Relaxed structures from a DFT study of SiHMe3 adsorbed on TiN(111), with a full layer of O in the places of the next N

They can include metastable forms and reference structures, such as a clean host or a free molecule. Learned potentials proposed many of the starting structures, and made any amorphous part.

A slab (C3H10N36O24SiTi48), relaxed in r2SCAN+rVV10 with the first 48 atoms held:
122
Lattice="10.3475 0 0 -5.1737 8.9612 0 0 0 30" pbc="T T F"
O 1.725 0 5
O 6.898 0 5
O -0.862 1.494 5
O 4.311 1.494 5
O 1.725 2.987 5
O 6.898 2.987 5
O -0.862 4.481 5
O 4.311 4.481 5
O -3.449 5.974 5
O 1.725 5.974 5
O -0.862 7.468 5
O 4.311 7.468 5
Ti 3.449 0 5.95
Ti 8.623 0 5.95
Ti 0.862 1.494 5.95
Ti 6.036 1.494 5.95
Ti -1.725 2.987 5.95
Ti 3.449 2.987 5.95
Ti 0.862 4.481 5.95
Ti 6.036 4.481 5.95
Ti -1.725 5.974 5.95
Ti 3.449 5.974 5.95
Ti -4.311 7.468 5.95
Ti 0.862 7.468 5.95
N 0 0 7.17
N 5.174 0 7.17
N 2.587 1.494 7.17
N 7.761 1.494 7.17
N 0 2.987 7.17
N 5.174 2.987 7.17
N -2.587 4.481 7.17
N 2.587 4.481 7.17
N 0 5.974 7.17
N 5.174 5.974 7.17
N -2.587 7.468 7.17
N 2.587 7.468 7.17
Ti 1.725 0 8.389
Ti 6.898 0 8.389
Ti -0.862 1.494 8.389
Ti 4.311 1.494 8.389
Ti 1.725 2.987 8.389
Ti 6.898 2.987 8.389
Ti -0.862 4.481 8.389
Ti 4.311 4.481 8.389
Ti -3.449 5.974 8.389
Ti 1.725 5.974 8.389
Ti -0.862 7.468 8.389
Ti 4.311 7.468 8.389
N 3.45 0.002 9.609
N 8.624 0.002 9.609
N 0.863 1.495 9.609
N 6.037 1.495 9.609
N -1.724 2.988 9.609
N 3.45 2.989 9.609
N 0.863 4.482 9.61
N 6.037 4.482 9.609
N -1.724 5.976 9.609
N 3.45 5.976 9.609
N -4.311 7.469 9.609
N 0.863 7.469 9.609
Ti 0.002 0.003 10.819
Ti 5.176 0.003 10.819
Ti 2.588 1.496 10.819
Ti 7.762 1.496 10.82
Ti 0.001 2.989 10.82
Ti 5.175 2.99 10.819
Ti -2.585 4.483 10.819
Ti 2.589 4.483 10.82
Ti 0.001 5.977 10.819
Ti 5.175 5.977 10.819
Ti -2.585 7.47 10.818
Ti 2.588 7.47 10.82
N 1.726 0.003 12.057
N 6.899 0.003 12.059
N -0.861 1.496 12.059
N 4.313 1.497 12.058
N 1.726 2.989 12.059
N 6.9 2.989 12.059
N -0.861 4.482 12.058
N 4.312 4.483 12.059
N -3.448 5.976 12.057
N 1.726 5.976 12.059
N -0.861 7.47 12.057
N 4.312 7.47 12.058
Ti 3.456 0.011 13.297
Ti 8.63 0.012 13.302
Ti 0.868 1.506 13.303
Ti 6.043 1.505 13.305
Ti -1.718 2.999 13.304
Ti 3.456 2.998 13.305
Ti 0.869 4.494 13.303
Ti 6.042 4.491 13.301
Ti -1.718 5.986 13.299
Ti 3.456 5.986 13.304
Ti -4.305 7.479 13.299
Ti 0.871 7.48 13.303
O 0.002 0.001 14.226
O 5.173 0.002 14.226
O 2.588 1.494 14.227
O 7.761 1.495 14.228
O 0.001 2.988 14.228
O 5.174 2.988 14.228
O -2.586 4.483 14.226
O 2.588 4.482 14.228
O 0 5.976 14.227
O 5.175 5.976 14.227
O -2.586 7.469 14.228
O 2.588 7.469 14.228
H 1.669 0.064 16.366
H 6.867 5.892 16.363
H -0.781 7.481 16.361
C 1.683 0.028 17.457
C 6.891 5.92 17.455
C -0.815 7.485 17.453
H 0.646 0.039 17.801
H 2.163 0.943 17.812
H 7.4 5.016 17.797
H 5.859 5.879 17.81
H -0.263 6.611 17.804
H -0.286 8.376 17.797
Si -2.587 7.464 18.055
H -2.584 7.463 19.547

A slab (C3H10N36O24SiTi48), relaxed in r2SCAN+rVV10 with the first 48 atoms held:
122
Lattice="10.3475 0 0 -5.1737 8.9612 0 0 0 30" pbc="T T F"
O 1.725 0 5
O 6.898 0 5
O -0.862 1.494 5
O 4.311 1.494 5
O 1.725 2.987 5
O 6.898 2.987 5
O -0.862 4.481 5
O 4.311 4.481 5
O -3.449 5.974 5
O 1.725 5.974 5
O -0.862 7.468 5
O 4.311 7.468 5
Ti 3.449 0 5.95
Ti 8.623 0 5.95
Ti 0.862 1.494 5.95
Ti 6.036 1.494 5.95
Ti -1.725 2.987 5.95
Ti 3.449 2.987 5.95
Ti 0.862 4.481 5.95
Ti 6.036 4.481 5.95
Ti -1.725 5.974 5.95
Ti 3.449 5.974 5.95
Ti -4.311 7.468 5.95
Ti 0.862 7.468 5.95
N 0 0 7.17
N 5.174 0 7.17
N 2.587 1.494 7.17
N 7.761 1.494 7.17
N 0 2.987 7.17
N 5.174 2.987 7.17
N -2.587 4.481 7.17
N 2.587 4.481 7.17
N 0 5.974 7.17
N 5.174 5.974 7.17
N -2.587 7.468 7.17
N 2.587 7.468 7.17
Ti 1.725 0 8.389
Ti 6.898 0 8.389
Ti -0.862 1.494 8.389
Ti 4.311 1.494 8.389
Ti 1.725 2.987 8.389
Ti 6.898 2.987 8.389
Ti -0.862 4.481 8.389
Ti 4.311 4.481 8.389
Ti -3.449 5.974 8.389
Ti 1.725 5.974 8.389
Ti -0.862 7.468 8.389
Ti 4.311 7.468 8.389
N 3.45 0.002 9.609
N 8.624 0.002 9.608
N 0.863 1.495 9.609
N 6.036 1.495 9.609
N -1.724 2.989 9.609
N 3.45 2.989 9.61
N 0.863 4.482 9.609
N 6.037 4.482 9.609
N -1.724 5.976 9.61
N 3.45 5.976 9.609
N -4.311 7.469 9.609
N 0.863 7.469 9.609
Ti 0.001 0.003 10.818
Ti 5.175 0.003 10.82
Ti 2.588 1.496 10.819
Ti 7.762 1.496 10.818
Ti 0.001 2.99 10.82
Ti 5.175 2.99 10.819
Ti -2.586 4.483 10.819
Ti 2.588 4.484 10.819
Ti 0.001 5.977 10.82
Ti 5.175 5.977 10.82
Ti -2.585 7.47 10.82
Ti 2.588 7.47 10.819
N 1.726 0.003 12.059
N 6.899 0.003 12.057
N -0.861 1.497 12.057
N 4.312 1.496 12.059
N 1.726 2.99 12.059
N 6.899 2.99 12.059
N -0.861 4.484 12.059
N 4.313 4.483 12.059
N -3.448 5.976 12.059
N 1.726 5.976 12.059
N -0.862 7.47 12.059
N 4.313 7.47 12.057
Ti 3.457 0.012 13.306
Ti 8.629 0.012 13.294
Ti 0.869 1.505 13.302
Ti 6.043 1.506 13.302
Ti -1.719 3 13.301
Ti 3.456 2.999 13.302
Ti 0.869 4.493 13.306
Ti 6.042 4.493 13.306
Ti -1.718 5.987 13.304
Ti 3.455 5.987 13.303
Ti -4.305 7.481 13.301
Ti 0.869 7.479 13.3
O -0.001 0.003 14.227
O 5.174 0.002 14.226
O 2.587 1.495 14.228
O 7.762 1.494 14.228
O 0.001 2.989 14.226
O 5.175 2.989 14.228
O -2.587 4.482 14.229
O 2.588 4.483 14.228
O 0.001 5.976 14.229
O 5.174 5.976 14.227
O -2.587 7.47 14.228
O 2.589 7.471 14.227
H -0.934 1.635 16.38
H 4.435 7.48 16.384
H 1.641 8.87 16.363
C 9.367 1.621 17.471
C 4.433 7.523 17.475
C 1.665 8.844 17.454
H 6.22 0.706 17.818
H 0.039 1.742 17.846
H 8.788 2.489 17.791
H 4.024 6.579 17.841
H 5.472 7.589 17.806
H 1.201 7.909 17.774
Si 8.6 0.022 18.071
H 8.59 0.022 19.563

A slab (C3H10N36O24SiTi48), relaxed in r2SCAN+rVV10 with the first 48 atoms held:
122
Lattice="10.3475 0 0 -5.1737 8.9612 0 0 0 30" pbc="T T F"
O 1.725 0 5
O 6.898 0 5
O -0.862 1.494 5
O 4.311 1.494 5
O 1.725 2.987 5
O 6.898 2.987 5
O -0.862 4.481 5
O 4.311 4.481 5
O -3.449 5.974 5
O 1.725 5.974 5
O -0.862 7.468 5
O 4.311 7.468 5
Ti 3.449 0 5.95
Ti 8.623 0 5.95
Ti 0.862 1.494 5.95
Ti 6.036 1.494 5.95
Ti -1.725 2.987 5.95
Ti 3.449 2.987 5.95
Ti 0.862 4.481 5.95
Ti 6.036 4.481 5.95
Ti -1.725 5.974 5.95
Ti 3.449 5.974 5.95
Ti -4.311 7.468 5.95
Ti 0.862 7.468 5.95
N 0 0 7.17
N 5.174 0 7.17
N 2.587 1.494 7.17
N 7.761 1.494 7.17
N 0 2.987 7.17
N 5.174 2.987 7.17
N -2.587 4.481 7.17
N 2.587 4.481 7.17
N 0 5.974 7.17
N 5.174 5.974 7.17
N -2.587 7.468 7.17
N 2.587 7.468 7.17
Ti 1.725 0 8.389
Ti 6.898 0 8.389
Ti -0.862 1.494 8.389
Ti 4.311 1.494 8.389
Ti 1.725 2.987 8.389
Ti 6.898 2.987 8.389
Ti -0.862 4.481 8.389
Ti 4.311 4.481 8.389
Ti -3.449 5.974 8.389
Ti 1.725 5.974 8.389
Ti -0.862 7.468 8.389
Ti 4.311 7.468 8.389
N 3.45 0.001 9.61
N 8.624 0.002 9.61
N 0.863 1.495 9.608
N 6.037 1.495 9.609
N -1.724 2.989 9.608
N 3.45 2.988 9.609
N 0.863 4.482 9.609
N 6.037 4.482 9.61
N -1.724 5.976 9.609
N 3.45 5.976 9.61
N -4.311 7.469 9.609
N 0.863 7.469 9.609
Ti 0.003 0.003 10.82
Ti 5.176 0.003 10.819
Ti 2.588 1.497 10.82
Ti 7.762 1.497 10.82
Ti 0.001 2.989 10.818
Ti 5.176 2.989 10.819
Ti -2.585 4.483 10.82
Ti 2.589 4.483 10.818
Ti 0.001 5.978 10.819
Ti 5.176 5.977 10.819
Ti -2.587 7.47 10.819
Ti 2.588 7.47 10.82
N 1.726 0.002 12.059
N 6.899 0.002 12.059
N -0.861 1.496 12.058
N 4.313 1.496 12.059
N 1.727 2.989 12.057
N 6.899 2.989 12.058
N -0.862 4.483 12.057
N 4.313 4.484 12.059
N -3.448 5.977 12.059
N 1.727 5.978 12.059
N -0.86 7.47 12.059
N 4.313 7.469 12.059
Ti 3.455 0.012 13.299
Ti 8.631 0.015 13.3
Ti 0.868 1.506 13.298
Ti 6.044 1.506 13.303
Ti -1.717 2.998 13.299
Ti 3.457 2.997 13.305
Ti 0.869 4.492 13.293
Ti 6.044 4.492 13.3
Ti -1.72 5.986 13.304
Ti 3.456 5.985 13.31
Ti -4.305 7.481 13.304
Ti 0.869 7.479 13.311
O 0.001 0.002 14.229
O 5.175 0 14.229
O 2.587 1.496 14.228
O 7.762 1.496 14.229
O 0.002 2.99 14.23
O 5.173 2.988 14.23
O -2.585 4.482 14.228
O 2.589 4.48 14.222
O -0.002 5.975 14.222
O 5.173 5.975 14.229
O -2.586 7.468 14.23
O 2.589 7.471 14.224
H 1.752 2.931 16.448
H -0.875 4.394 16.44
H 1.748 6.013 16.522
H -1.118 5.888 17.346
C 2.057 3.42 17.375
H 3.146 3.512 17.359
C -0.624 4.914 17.367
Si 1.228 5.087 17.571
H 1.79 2.756 18.201
H -1.053 4.34 18.193
C 1.632 5.821 19.244
H 2.709 5.947 19.372
H 1.165 6.801 19.369
H 1.274 5.176 20.049

A slab (C3H10N36O24SiTi48), relaxed in rev-vdW-DF2 with the first 48 atoms held:
122
Lattice="10.362 0 0 -5.181 8.9737 0 0 0 30.042" pbc="T T F"
O 1.727 0 5.007
O 6.908 0 5.007
O -0.863 1.496 5.007
O 4.317 1.496 5.007
O 1.727 2.991 5.007
O 6.908 2.991 5.007
O -0.863 4.487 5.007
O 4.317 4.487 5.007
O -3.454 5.982 5.007
O 1.727 5.982 5.007
O -0.863 7.479 5.007
O 4.317 7.479 5.007
Ti 3.454 0 5.958
Ti 8.635 0 5.958
Ti 0.863 1.496 5.958
Ti 6.045 1.496 5.958
Ti -1.727 2.991 5.958
Ti 3.454 2.991 5.958
Ti 0.863 4.487 5.958
Ti 6.045 4.487 5.958
Ti -1.727 5.982 5.958
Ti 3.454 5.982 5.958
Ti -4.317 7.479 5.958
Ti 0.863 7.479 5.958
N 0 0 7.18
N 5.181 0 7.18
N 2.591 1.496 7.18
N 7.772 1.496 7.18
N 0 2.991 7.18
N 5.181 2.991 7.18
N -2.591 4.487 7.18
N 2.591 4.487 7.18
N 0 5.982 7.18
N 5.181 5.982 7.18
N -2.591 7.479 7.18
N 2.591 7.479 7.18
Ti 1.727 0 8.401
Ti 6.908 0 8.401
Ti -0.863 1.496 8.401
Ti 4.317 1.496 8.401
Ti 1.727 2.991 8.401
Ti 6.908 2.991 8.401
Ti -0.863 4.487 8.401
Ti 4.317 4.487 8.401
Ti -3.454 5.982 8.401
Ti 1.727 5.982 8.401
Ti -0.863 7.479 8.401
Ti 4.317 7.479 8.401
N 3.455 0.002 9.622
N 8.636 0.002 9.622
N 0.864 1.497 9.622
N 6.045 1.497 9.622
N -1.726 2.993 9.622
N 3.455 2.993 9.622
N 0.864 4.488 9.622
N 6.045 4.488 9.622
N -1.726 5.984 9.621
N 3.455 5.984 9.622
N -4.317 7.48 9.621
N 0.865 7.48 9.622
Ti 0.002 0.003 10.834
Ti 5.183 0.003 10.834
Ti 2.592 1.498 10.834
Ti 7.773 1.498 10.835
Ti 0.001 2.994 10.835
Ti 5.183 2.994 10.835
Ti -2.589 4.49 10.834
Ti 2.592 4.49 10.835
Ti 0.001 5.986 10.834
Ti 5.183 5.985 10.834
Ti -2.589 7.481 10.833
Ti 2.592 7.481 10.835
N 1.728 0.003 12.071
N 6.909 0.003 12.073
N -0.863 1.498 12.073
N 4.319 1.499 12.072
N 1.728 2.994 12.073
N 6.909 2.993 12.073
N -0.862 4.488 12.072
N 4.318 4.489 12.073
N -3.453 5.984 12.071
N 1.728 5.984 12.073
N -0.862 7.481 12.071
N 4.317 7.48 12.072
Ti 3.46 0.01 13.313
Ti 8.642 0.011 13.321
Ti 0.869 1.507 13.319
Ti 6.05 1.506 13.321
Ti -1.721 3.003 13.321
Ti 3.46 3.001 13.322
Ti 0.869 4.499 13.321
Ti 6.05 4.497 13.317
Ti -1.721 5.993 13.313
Ti 3.461 5.994 13.321
Ti -4.311 7.489 13.313
Ti 0.87 7.489 13.318
O 0.002 0 14.253
O 5.18 0.001 14.254
O 2.591 1.496 14.254
O 7.772 1.497 14.255
O 0.001 2.992 14.255
O 5.182 2.993 14.255
O -2.59 4.489 14.253
O 2.591 4.488 14.255
O -0.001 5.984 14.253
O 5.183 5.984 14.253
O -2.59 7.479 14.254
O 2.591 7.479 14.255
H 1.668 0.047 16.445
H 6.846 5.865 16.435
H -0.784 7.45 16.444
C 1.683 0.008 17.545
C 6.864 5.896 17.535
C -0.825 7.439 17.544
H 0.64 0.031 17.895
H 2.18 0.922 17.905
H 7.362 4.979 17.886
H 5.822 5.869 17.887
H -0.284 6.545 17.889
H -0.281 8.324 17.907
Si -2.608 7.436 18.144
H -2.61 7.431 19.644

A slab (C3H10N36O24SiTi48), relaxed in vdW-DF2 with the first 48 atoms held:
122
Lattice="10.6041 0 0 -5.3021 9.1834 0 0 0 30.744" pbc="T T F"
O 1.768 0 5.124
O 7.069 0 5.124
O -0.883 1.531 5.124
O 4.418 1.531 5.124
O 1.768 3.061 5.124
O 7.069 3.061 5.124
O -0.883 4.592 5.124
O 4.418 4.592 5.124
O -3.535 6.122 5.124
O 1.768 6.122 5.124
O -0.883 7.653 5.124
O 4.418 7.653 5.124
Ti 3.534 0 6.098
Ti 8.837 0 6.098
Ti 0.883 1.531 6.098
Ti 6.186 1.531 6.098
Ti -1.768 3.061 6.098
Ti 3.534 3.061 6.098
Ti 0.883 4.592 6.098
Ti 6.186 4.592 6.098
Ti -1.768 6.122 6.098
Ti 3.534 6.122 6.098
Ti -4.418 7.653 6.098
Ti 0.883 7.653 6.098
N 0 0 7.348
N 5.302 0 7.348
N 2.651 1.531 7.348
N 7.953 1.531 7.348
N 0 3.061 7.348
N 5.302 3.061 7.348
N -2.651 4.592 7.348
N 2.651 4.592 7.348
N 0 6.122 7.348
N 5.302 6.122 7.348
N -2.651 7.653 7.348
N 2.651 7.653 7.348
Ti 1.768 0 8.597
Ti 7.069 0 8.597
Ti -0.883 1.531 8.597
Ti 4.418 1.531 8.597
Ti 1.768 3.061 8.597
Ti 7.069 3.061 8.597
Ti -0.883 4.592 8.597
Ti 4.418 4.592 8.597
Ti -3.535 6.122 8.597
Ti 1.768 6.122 8.597
Ti -0.883 7.653 8.597
Ti 4.418 7.653 8.597
N 3.535 0.001 9.846
N 8.837 0.001 9.847
N 0.884 1.532 9.847
N 6.186 1.531 9.847
N -1.767 3.062 9.847
N 3.535 3.062 9.847
N 0.884 4.592 9.847
N 6.186 4.592 9.847
N -1.767 6.123 9.846
N 3.535 6.123 9.847
N -4.418 7.654 9.846
N 0.885 7.654 9.847
Ti 0.001 0 11.085
Ti 5.303 0 11.085
Ti 2.651 1.531 11.085
Ti 7.953 1.531 11.086
Ti 0 3.061 11.086
Ti 5.302 3.061 11.085
Ti -2.65 4.592 11.085
Ti 2.652 4.592 11.086
Ti 0 6.123 11.085
Ti 5.303 6.123 11.085
Ti -2.651 7.653 11.083
Ti 2.651 7.653 11.086
N 1.768 0.003 12.348
N 4.42 1.534 12.349
N -0.882 4.593 12.35
N -3.534 6.124 12.348
N -0.882 7.655 12.348
N 7.071 0.002 12.351
N -0.882 1.533 12.351
N 1.769 3.063 12.351
N 7.071 3.063 12.351
N 4.419 4.594 12.351
N 1.769 6.124 12.351
N 4.418 7.655 12.35
Ti 3.544 0.016 13.629
Ti 8.849 0.017 13.639
Ti 0.893 1.549 13.638
Ti 6.195 1.546 13.641
Ti -1.758 3.08 13.641
Ti 3.543 3.077 13.642
Ti 0.892 4.611 13.638
Ti 6.195 4.607 13.635
Ti -1.758 6.139 13.63
Ti 3.546 6.14 13.641
Ti -4.408 7.669 13.63
Ti 0.895 7.67 13.638
O 0.003 0.001 14.56
O 5.302 0.002 14.56
O 2.653 1.532 14.56
O 7.954 1.533 14.562
O 0.001 3.063 14.562
O 5.303 3.063 14.562
O -2.649 4.595 14.56
O 2.652 4.594 14.562
O 0 6.125 14.56
O 5.304 6.125 14.56
O -2.65 7.655 14.56
O 2.652 7.655 14.562
H 1.746 0.051 16.803
H 7.044 6.045 16.785
H -0.791 7.644 16.776
C 1.777 0.003 17.894
C 7.079 6.076 17.877
C -0.83 7.633 17.869
H 7.579 5.166 18.219
H 6.049 6.048 18.242
H -0.289 6.747 18.212
H -0.29 8.514 18.228
H 0.745 0.025 18.256
H 2.274 0.91 18.252
Si -2.623 7.628 18.483
H -2.613 7.62 19.972
